Relaxed structures: amorphous Ge23As20In6S51

A learned potential made each cell by melting and quenching, and DFT then relaxed it at 0 K.

A cell of the glass, with its volume free (20 As, 23 Ge, 6 In and 51 S atoms), relaxed in r2SCAN+rVV10:
100
Lattice="13.5618 0 0 0 13.5618 0 0 0 13.5618" pbc="T T T"
As 4.361 10.143 0.26
S 6.616 10.13 0.304
S 7.93 0.974 0.36
As 9.966 5.98 0.91
As 9.447 8.367 0.871
S 11.954 1.991 0.955
Ge 4.012 1.403 1.187
S 10.878 12.165 1.251
As 2.489 7.097 1.381
Ge 11.639 9.752 1.446
S 1.321 11.398 1.372
In 13.182 13.257 1.501
S 5.397 3.061 1.721
S 1.86 1.842 1.784
S 5.075 13.144 1.949
S 5.805 7.243 1.978
As 13.24 5.554 2.106
As 0.284 8.013 2.127
As 4.147 8.753 2.305
In 7.039 1.223 2.736
Ge 7.724 8.273 2.652
S 11.101 5.529 2.917
In 10.842 2.719 3.039
S 8.444 3.408 3.349
As 7.523 10.54 3.625
Ge 1.227 11.276 3.595
S 9.632 0.27 3.895
As 11.466 9.621 4.031
S 0.06 13.185 4.067
S 2.381 5.762 4.21
S 8.331 6.657 4.153
As 0.296 9.074 4.419
S 3.648 2.237 4.539
Ge 4.424 4.513 4.576
S 3.209 11.783 4.62
In 11.425 12.127 4.834
S 12.439 2.585 4.879
S 6.607 0.605 5.284
As 8.678 3.47 5.63
As 12.206 5.696 5.654
As 6.309 10.028 5.723
As 8.759 10.22 5.733
As 8.796 0.961 5.914
Ge 9.106 7.776 5.893
As 2.188 1.898 6.178
As 11.153 3.551 6.429
Ge 2.14 6.125 6.358
Ge 2.633 12.994 6.411
Ge 6.201 12.301 6.707
S 11.094 7.286 6.844
S 2.898 8.166 6.95
S 4 4.957 6.992
S 11.182 13.304 7.021
S 0.229 5.447 7.314
S 7.562 6.978 7.366
S 0.984 11.798 7.405
S 5.978 2.454 7.863
Ge 3.771 2.847 7.862
S 4.333 12.701 7.857
S 7.811 12.693 8.245
Ge 12.941 13.082 8.299
S 9.852 9.656 8.699
S 8.806 4.008 8.912
S 13.554 8.678 8.869
S 13.515 1.587 9.013
Ge 8.06 8.331 9.02
Ge 2.192 8.25 9.082
S 6.224 9.614 9.268
Ge 6.709 3.702 9.575
S 5.775 5.74 9.763
S 3.081 3.034 9.947
S 2.032 6.166 9.936
Ge 7.092 11.548 10.045
S 12.026 11.952 10.01
S 11.748 4.853 10.082
As 3.355 10.02 10.371
Ge 13.284 10.186 10.448
Ge 3.854 5.048 10.65
S 10.356 1.238 10.925
Ge 9.897 9.494 10.93
Ge 12.522 1.784 11.046
Ge 9.73 4.025 10.996
S 8.599 7.668 11.103
S 5.551 12.704 11.098
S 1.576 10.997 11.331
S 6.652 2.649 11.493
S 8.831 11.417 11.512
Ge 12.621 4.097 11.998
S 11.845 9.263 11.957
As 4.05 8.348 12.133
S 0.232 0.348 12.33
S 1.254 4.067 12.497
S 3.649 1.247 12.568
S 4.167 4.993 12.841
S 1.979 8.035 12.942
Ge 1.617 1.96 13.109
Ge 6.402 4.336 13.167
In 10.263 0.458 13.301
As 12.222 6.096 13.438
In 6.502 12.532 13.381

A cell of the glass, with its volume free (20 As, 23 Ge, 6 In and 51 S atoms), relaxed in r2SCAN+rVV10:
100
Lattice="13.6352 0 0 0 13.6352 0 0 0 13.6352" pbc="T T T"
As 6.099 10.017 0.069
Ge 11.587 8.191 0.186
As 3.557 0.889 0.343
In 12.678 13.084 0.307
S 7.386 11.816 0.406
S 10.233 13.011 0.374
S 2.713 9.101 0.521
S 4.99 3.868 0.599
S 7.995 5.773 0.816
Ge 4.262 5.964 0.758
Ge 0.428 9.772 0.779
Ge 1.54 2.242 0.857
Ge 4.016 11.035 0.894
As 9.505 9.219 1.037
S 2.051 5.943 1.056
As 7.216 3.756 1.354
As 12.049 3.501 1.646
S 13.142 8.067 1.841
S 0.532 11.706 1.79
S 13.253 1.457 1.934
S 5.265 7.181 2.327
Ge 1.819 4.167 2.435
Ge 4.214 0.173 2.641
S 10.181 2.874 2.757
S 10.54 10.063 2.861
S 6.379 0.626 3.026
S 3.968 11.585 3.026
Ge 8.405 7.025 3.055
S 10.707 6.465 3.247
As 9.283 11.922 3.184
As 13.291 4.626 3.513
S 2.894 1.369 3.938
S 10.957 13.26 3.85
Ge 3.799 6.844 4.022
S 2.516 8.624 3.951
S 3.302 4.625 4.057
Ge 10.015 4.614 4.213
S 7.914 5.15 4.578
S 7.092 9.771 4.827
As 12.666 2.648 4.974
S 0.48 13.132 5.094
Ge 6.717 13.393 5.136
As 8.329 11.523 5.461
Ge 12.055 12.482 5.642
Ge 5.879 3.006 5.777
S 5.126 6.662 5.829
Ge 2.201 9.89 5.947
S 4.775 12.722 6.015
Ge 3.876 1.198 6.094
S 11.102 3.883 6.054
S 11.805 10.358 6.165
S 7.589 1.475 6.267
S 0.682 2.909 6.598
S 10.285 7.037 6.742
Ge 1.475 0.659 6.756
In 6.189 8.792 6.897
S 1.263 8.093 7.113
S 11.027 0.075 7.213
Ge 3.795 5.117 7.288
Ge 8.577 5.481 7.476
S 4.112 9.877 7.835
S 5.775 4.017 7.91
In 10.658 10.971 8.275
S 7.224 7.23 8.649
S 8.172 10.606 8.647
Ge 11.2 6.673 8.684
Ge 2.801 8.21 8.651
S 0.913 13.626 8.798
S 13.304 6.021 8.908
In 13.448 3.519 8.993
Ge 12.32 0.169 9.084
As 8.055 2.37 9.27
S 3.773 6.36 9.279
As 5.839 1.252 9.361
S 9.887 5.18 9.671
Ge 8.591 8.704 9.686
S 11.598 2.143 9.801
S 10.893 8.651 9.779
S 11.77 12.012 10.232
S 8.975 0.598 10.329
S 1.856 8.975 10.586
S 1.593 3.332 10.797
As 7.008 13.252 10.88
S 4.086 12.253 11.248
As 5.119 2.636 11.328
As 7.345 3.786 11.284
As 5.335 10.358 11.367
In 0.702 6.255 11.668
S 8.056 8.391 11.799
S 0.244 0.413 11.99
In 8.934 6.028 12.017
Ge 3.583 8.743 11.993
S 4.627 6.767 12.33
As 0.154 2.639 12.389
S 12.806 9.738 12.591
S 11.406 6.269 12.748
As 6.269 1.002 12.86
As 9.366 11.187 13.025
As 2.67 12.431 13.032
As 8.275 2.461 13.114

A cell of the glass, with its volume free (20 As, 23 Ge, 6 In and 51 S atoms), relaxed in r2SCAN+rVV10:
100
Lattice="13.8012 0 0 0 13.8012 0 0 0 13.8012" pbc="T T T"
S 11.17 6.344 0
S 4.41 7.375 0.027
Ge 8.958 5.975 0.154
S 3.09 3.536 0.286
S 10.882 12.708 0.446
Ge 4.718 2.007 0.585
Ge 12.33 8.836 0.917
Ge 1.971 10.938 0.926
S 0.432 0.597 1.207
S 10.033 9.203 1.355
S 3.958 0.11 1.452
S 7.527 13.754 1.533
In 8.728 11.504 1.588
S 1.089 7.197 1.801
Ge 3.267 7.718 1.95
Ge 9.087 1.802 2.028
S 6.13 3.129 1.962
S 6.699 10.152 2.222
As 13.533 10.933 2.168
S 8.291 5.978 2.265
S 3.395 9.952 2.367
Ge 10.996 13.779 2.533
As 0.837 5.189 2.737
Ge 9.668 7.632 2.929
As 13.433 13.262 3.014
As 3.037 4.386 3.426
S 11.623 6.749 3.471
S 10.179 11.887 3.748
As 4.325 6.46 3.753
Ge 6.35 2.299 4.033
As 0.58 9.715 4.139
S 8.511 2.006 4.313
Ge 7.392 10.119 4.286
S 5.171 0.54 4.803
S 8.818 8.433 4.772
As 8.328 12.308 5.08
As 1.466 5.394 5.152
S 2.747 7.273 5.179
As 12.255 9.477 5.424
S 11.705 3.205 5.456
S 5.468 3.799 5.455
In 11.027 5.58 5.61
As 1.279 11.563 5.679
S 5.894 9.714 5.909
S 8.45 5.116 6.02
Ge 4.352 2.015 6.252
S 2.173 1.955 6.506
As 13.57 7.647 6.456
S 9.087 11.335 6.977
As 13.082 11.135 7.149
As 2.571 10.047 7.227
S 10.911 0.575 7.345
As 8.607 3.288 7.473
Ge 7.473 9.835 7.492
As 11.165 2.824 7.601
S 11.981 6.585 7.648
S 4.468 12.791 7.567
S 5.455 6.723 7.714
Ge 7.631 6.267 7.875
S 8.863 8.114 7.916
As 0.479 9.244 8.29
S 5.104 2.406 8.404
S 2.292 5.576 8.447
As 2.533 12.176 8.542
In 2.571 3.137 8.66
S 7.427 0.044 8.987
Ge 5.183 0.272 9.265
S 8.178 4.664 9.277
S 6.4 10.232 9.404
Ge 4.104 6.234 9.502
In 11.024 0.139 9.768
Ge 7.509 11.994 10.168
S 9.73 11.536 10.287
S 3.691 8.251 10.402
S 9.575 1.966 10.644
S 11.48 4.963 10.551
S 3.309 11.475 10.576
In 0.467 11.091 10.652
S 1.994 2.439 10.939
S 13.177 13.77 10.93
S 4.9 4.806 11.033
S 12.556 8.332 11.062
As 8.852 8.104 11.2
Ge 10.999 6.854 11.61
Ge 4.334 13.364 11.595
Ge 10.521 3.487 11.961
Ge 2.931 4.182 11.958
S 1.452 5.881 12.11
S 6.488 12.182 12.163
As 9.636 10.237 12.262
Ge 2.783 7.676 12.38
S 5.93 1.862 12.539
As 12.074 10.045 12.464
S 8.53 4.125 12.827
Ge 7.783 0.429 12.96
S 7.696 7.573 13.032
S 1.426 9.415 13.002
In 12.448 0.603 13.182
S 11.905 2.952 13.585
Ge 2.306 13.365 13.715

A cell of the glass, with its volume free (20 As, 23 Ge, 6 In and 51 S atoms), relaxed in r2SCAN+rVV10:
100
Lattice="13.6115 0 0 0 13.6115 0 0 0 13.6115" pbc="T T T"
S 1.693 8.198 0.076
As 6.649 9.927 0.215
S 1.108 2.927 0.516
S 10.404 2.323 0.647
S 4.675 3.353 0.741
As 8.515 7.541 0.696
Ge 8.075 2.634 0.769
Ge 5.79 0.077 1.028
As 4.937 8.199 0.96
Ge 10.474 9.641 0.983
In 11.859 12.84 0.955
As 6.51 6.256 1.234
As 0.656 6.517 1.263
S 12.79 10.495 1.438
As 10.26 6.082 1.652
Ge 2.781 3.499 1.788
S 9.573 12.219 1.781
As 6.434 11.558 1.989
S 2.658 5.843 2.209
S 13.07 0.8 2.566
Ge 6.237 3.24 2.587
Ge 11.298 2.232 2.683
S 2.302 11.607 2.823
S 5.746 1.02 3.03
As 10.756 8.09 3.047
As 8.342 8.594 2.973
S 4.583 8.646 3.143
S 12.294 4.096 3.247
Ge 4.408 10.89 3.172
S 9.011 5.094 3.29
As 7.244 6.436 3.624
Ge 9.788 12.742 3.949
S 2.555 2.935 3.966
S 9.828 1.419 4.15
Ge 2.413 5.111 4.458
S 11.588 11.635 4.653
In 13.01 13.592 5.008
S 0.612 6.131 5.143
Ge 2.283 11.611 5.091
S 7.973 12.199 5.157
S 4.496 11.385 5.364
S 4.288 5.834 5.485
In 12.649 4.251 5.715
S 6.415 3.018 5.832
S 1.035 9.947 5.826
S 1.646 13.533 5.969
S 10.145 4.295 6.444
As 8.57 10.468 6.574
S 12.649 1.882 6.775
S 11.39 8.021 6.81
Ge 4.842 4.193 6.955
S 7.412 6.624 7.014
S 9.127 0.839 7.252
S 2.914 3.048 7.251
Ge 7.179 1.911 7.605
Ge 10.619 2.444 7.592
S 4.81 8.571 7.744
As 10.546 11.538 7.685
In 9.757 6.462 7.8
Ge 1.934 6.376 8.015
S 5.574 0.433 8.054
In 0.371 10.508 8.168
S 13.206 5.232 8.28
As 11.553 9.419 8.558
As 7.365 11.1 8.743
Ge 6.588 7.67 8.763
S 3.095 11.544 8.787
S 13.061 12.745 9.109
S 7.782 3.334 9.184
Ge 5.773 4.357 9.357
S 1.57 8.42 9.381
Ge 3.575 9.412 9.392
Ge 2.782 3.307 9.487
S 8.011 9.143 9.68
As 9.362 12.399 9.744
S 11.112 2.55 9.831
Ge 13.081 3.751 9.905
S 2.764 5.466 10.005
S 0.969 2.166 10.122
As 5.466 0.479 10.339
S 9.94 6.517 10.309
S 6.225 6.251 10.454
Ge 12.114 7.49 10.488
As 3.09 13.107 10.482
As 4.64 2.796 10.912
Ge 12.389 12.094 11.108
S 10.385 11.067 11.32
S 4.372 9.101 11.428
S 0.45 10.632 11.518
In 10.122 4.304 11.598
As 5.6 10.972 11.845
S 12.653 4.776 11.877
S 12.544 0.23 12.437
As 3.449 11.893 12.649
S 8.017 4.251 12.753
S 11.758 8.051 12.794
Ge 1.266 4.896 12.898
Ge 13.493 9.374 13.237
S 7.4 0.757 13.254
S 3.855 0.355 13.476

A cell of the glass, with its volume free (20 As, 23 Ge, 6 In and 51 S atoms), relaxed in r2SCAN+rVV10:
100
Lattice="13.6097 0 0 0 13.6097 0 0 0 13.6097" pbc="T T T"
As 10.171 9.279 0.364
Ge 2.727 2.917 0.654
As 0.026 5.376 0.716
S 5.283 12.099 0.7
S 6.709 1.701 0.936
S 7.837 5.091 0.951
S 1.886 11.304 1.056
Ge 1.162 13.45 1.077
S 4.416 4.285 1.176
S 0.651 3.278 1.315
S 8.694 12.319 1.409
S 3.086 0.917 1.546
S 10.375 7.36 1.518
As 4.746 8.012 1.51
Ge 6.761 13.283 1.886
Ge 7.993 3.137 2.082
Ge 12.635 7.638 2.116
As 2.393 7.685 2.116
S 10.133 2.53 2.227
S 12.854 13.45 2.187
As 4.948 9.864 3.169
S 2.669 5.71 3.35
S 7.228 9.39 3.303
S 12.469 9.686 3.424
Ge 4.997 6.701 3.758
S 12.51 6.013 3.941
In 11.062 3.949 4.041
S 8.897 5.967 4.016
S 10.416 12.318 3.997
S 6.97 3.217 4.114
S 6.42 13.313 4.088
In 8.084 11.47 4.346
Ge 13.37 0.157 4.363
S 13.326 2.415 4.555
As 9.413 8.038 4.635
S 1.843 12.902 4.569
S 4.136 8.601 4.833
Ge 8.671 1.466 4.975
In 1.096 6.164 5.211
S 3.502 2.426 5.342
Ge 12.71 9.101 5.473
Ge 7.876 4.759 5.781
As 11.474 12.894 5.821
S 9.844 3.412 6.158
As 7.43 8.397 6.169
Ge 2.564 0.574 6.255
S 11.066 7.717 6.315
S 0.996 8.381 6.28
S 4.193 5.686 6.617
S 8.121 10.487 6.786
S 12.275 10.923 6.816
Ge 13.016 2.576 6.991
S 7.984 0.582 7.084
Ge 3.138 3.74 7.078
S 1.011 4.491 7.159
S 4.184 13.077 7.345
S 0.855 0.85 7.61
S 8.448 7.233 7.947
In 10.259 9.489 8.006
As 7.03 2.324 8.066
S 4.761 8.936 8.438
Ge 4.209 6.737 8.637
Ge 5.006 1.077 8.703
S 1.742 10.735 8.863
S 3.495 2.793 9.06
As 10.533 4.994 9.266
S 12.464 8.429 9.452
S 12.435 12.39 9.523
S 2.2 7.069 9.631
Ge 2.99 9.148 9.765
Ge 13.386 10.384 9.813
As 5.817 5.454 9.947
As 7.364 7.455 9.933
S 13.032 2.898 9.975
As 12.963 5.171 10.054
Ge 9.341 12.407 10.071
As 10.771 2.69 10.281
S 9.523 10.095 10.265
As 7.757 1.711 10.443
S 6.934 11.993 10.787
As 9.301 6.306 10.999
As 5.767 0.344 11.056
S 2.183 13.189 11.419
S 6.98 3.378 11.714
Ge 12.386 12.676 11.756
S 5.259 6.469 11.908
In 11.291 7.98 11.908
S 3.552 9.715 11.888
S 2.811 3.403 12.052
S 13.464 10.49 12.121
S 10.32 12.906 12.317
Ge 12.205 5.393 12.368
As 0.524 0.683 12.455
Ge 2.054 11.232 12.471
Ge 8.753 4.457 12.605
As 10.879 3.263 12.687
Ge 3.627 5.311 12.944
S 8.103 8.806 13.217
In 7.305 11.14 13.253
As 1.785 6.856 13.467

A cell of the glass, with its volume free (20 As, 23 Ge, 6 In and 51 S atoms), relaxed in r2SCAN+rVV10:
100
Lattice="13.702 0 0 0 13.702 0 0 0 13.702" pbc="T T T"
S 4.521 10.391 0.021
As 5.643 12.361 0.008
S 1.898 3.271 0.342
Ge 2.35 10.858 0.252
S 5.307 2.558 0.443
Ge 12.042 5.586 0.391
In 13.336 9.109 0.609
Ge 11.166 2.248 0.686
Ge 13.585 13.35 0.834
As 7.879 11.504 0.864
S 12.172 11.607 1.146
Ge 8.244 0.198 1.196
S 2.732 7.155 1.276
S 8.174 5.423 1.51
Ge 7.874 7.648 1.717
S 12.114 3.839 1.869
In 4.945 5.279 1.93
S 12.632 7.053 2.049
S 10.165 0.934 2.159
Ge 1.78 2.213 2.246
S 9.749 8.74 2.195
S 1.478 10.347 2.263
Ge 5.359 1.725 2.477
S 0.063 0.794 2.725
In 1.152 5.953 2.713
S 6.835 0.141 2.965
S 3.382 0.81 2.978
Ge 3.128 8.674 3.055
S 6.326 7.757 3.33
As 11.901 12.036 3.488
S 9.661 11.947 3.694
S 1.518 3.782 3.823
S 5.922 3.346 3.889
Ge 9.275 9.789 4.147
S 12.563 9.999 4.125
S 1.32 7.733 4.582
S 5.489 11.024 4.682
As 10.458 6.179 4.76
Ge 6.957 9.359 4.83
S 4.328 5.852 5.203
As 9.241 3.192 5.322
Ge 4.09 3.501 5.347
As 8.273 5.476 5.689
As 11.484 4.121 5.848
As 11.055 9.68 5.835
Ge 2.531 6.668 6.162
S 11.365 7.54 6.322
Ge 4.425 12.043 6.465
S 10.837 0.223 6.615
S 0.633 12.833 6.657
S 8.457 11.771 6.845
S 7.024 8.404 6.862
As 5.852 3.129 7.206
S 1.124 5.332 7.287
As 12.143 1.854 7.421
As 0.154 10.775 7.493
As 8.503 2.694 7.671
S 2.982 8.119 7.813
S 5.048 1.141 7.913
Ge 7.214 10.339 8.015
As 8.668 5.176 8.107
As 11.152 5.012 8.153
Ge 10.196 12.453 8.188
Ge 2.903 1.955 8.445
S 5.214 11.198 8.425
S 4.894 4.662 8.483
Ge 1.709 13.407 8.585
Ge 1.587 6.771 8.953
As 10.7 2.772 9.064
As 11.893 10.88 9.065
S 13.631 8.111 9.606
As 1.559 11.098 9.563
S 8.262 9.915 9.94
S 9.232 13.537 9.933
S 13.65 0.475 9.99
S 5.774 7.644 10.228
S 2.573 5.711 10.615
S 7.283 2.668 10.728
In 5.049 3.67 10.744
S 3.353 1.773 10.846
As 13.28 12.015 10.805
Ge 8.18 11.881 11
S 13.218 3.938 11.098
As 12.202 7.035 11.066
S 8.879 6.034 11.5
S 6.183 12.81 11.561
Ge 3.873 7.405 11.733
In 1.066 2.153 11.864
Ge 6.856 6.84 11.933
As 0.148 5.674 12.362
S 1.305 9.571 12.533
S 5.185 5.455 12.634
S 11.539 8.542 12.578
S 9.293 11.338 12.839
In 7.325 1.682 12.919
S 9.793 3.116 12.868
S 12.503 0.955 13.043
Ge 9.642 5.333 13.494
S 7.053 8.451 13.508
S 1.849 13.047 13.52
